Relaxed surfaces of Ti6CN5 (C2/m)

Miller indices refer to the conventional cell with roughly a = 5.2 Å, b = 9.0 Å, c = 5.2 Å, beta = 109.5°. A slab's termination, or an adsorbate's site, needn't be the most stable one. Unless it was free, the lattice is the bulk crystal's, which may come from another functional.

A (131) slab with F added as an adsorbate (C4FN20Ti24), relaxed in r2SCAN with the first 24 atoms held:
49
Lattice="6.7178 0 0 2.6939 8.0633 0 0 0 21.1227" pbc="T T F"
C 5.38 2.685 6.048
N 2.692 1.326 6.098
N 1.348 4.037 6.112
N 4.039 5.385 6.118
N 6.714 6.716 6.101
N 2.703 8.05 6.113
Ti 2.02 6.04 6.238
Ti 4.722 0.685 6.256
Ti 7.382 2.017 6.257
Ti 3.369 3.336 6.256
Ti 6.04 4.676 6.255
Ti 4.723 7.402 6.268
N 4.703 0.676 8.216
N 0.675 2.013 8.209
N 3.367 3.348 8.217
N 6.045 4.694 8.215
C 2.021 6.043 8.219
N 4.718 7.392 8.216
Ti 2.689 1.34 8.3
Ti 5.382 2.69 8.302
Ti 1.36 4.053 8.308
Ti 4.018 5.378 8.3
Ti 6.742 6.702 8.302
Ti 2.684 8.033 8.309
Ti 4.709 0.676 10.336
Ti 0.677 1.966 10.335
Ti 3.342 3.324 10.323
Ti 6.052 4.694 10.327
Ti 2.04 6.085 10.324
Ti 4.7 7.428 10.328
C 2.693 1.339 10.406
N 5.379 2.692 10.413
N 8.061 4.035 10.407
N 4.04 5.37 10.417
N 6.725 6.71 10.41
N 2.693 8.059 10.438
Ti 2.686 1.338 12.386
Ti 5.392 2.707 12.375
Ti 8.065 4.049 12.362
Ti 4.05 5.375 12.373
Ti 6.716 6.698 12.369
N 4.701 0.671 12.49
N 7.391 2.019 12.468
N 3.361 3.351 12.499
N 8.734 6.043 12.495
N 4.72 7.389 12.474
C 6.053 4.7 12.564
Ti 9.387 8.042 12.671
F 0.012 0.001 14.479

A (10-1) slab with F added as an adsorbate (C4FN20Ti24), relaxed in r2SCAN with the first 24 atoms held:
49
Lattice="6.0057 0 0 0 9.013 0 0 0 21.1758" pbc="T T F"
N 1.508 1.483 6.124
N 4.497 1.49 6.141
N 1.499 4.507 6.139
C 4.506 4.507 6.077
N 1.508 7.53 6.124
N 4.497 7.523 6.141
Ti 3.001 0 6.296
Ti 6.005 0 6.265
Ti 3.009 3.018 6.284
Ti 5.999 3.02 6.282
Ti 3.009 5.995 6.284
Ti 5.999 5.993 6.282
C 0 0 8.246
N 3.001 0 8.249
N 3.004 3.006 8.233
N 6.004 3.008 8.24
N 3.004 6.007 8.233
N 6.004 6.005 8.24
Ti 1.486 1.481 8.332
Ti 4.518 1.479 8.33
Ti 1.494 4.507 8.327
Ti 4.51 4.507 8.335
Ti 1.486 7.532 8.332
Ti 4.518 7.534 8.33
Ti 0.002 0 10.35
Ti 3 0 10.344
N 1.502 1.503 10.434
N 4.502 1.503 10.442
Ti 3.01 3.047 10.36
Ti 5.997 3.047 10.36
C 1.5 4.507 10.431
Ti 3.01 5.966 10.36
Ti 5.997 5.966 10.36
N 1.502 7.51 10.434
N 4.502 7.51 10.442
N 4.504 4.507 10.459
Ti 1.507 1.484 12.388
Ti 4.497 1.494 12.396
Ti 1.504 4.507 12.417
Ti 1.507 7.529 12.388
Ti 4.497 7.519 12.396
N 0.003 0 12.528
N 0.004 3.013 12.514
N 2.998 3.003 12.501
N 0.004 6.001 12.514
N 2.998 6.01 12.501
C 3 0 12.585
Ti 4.51 4.506 12.711
F 4.489 4.505 14.517
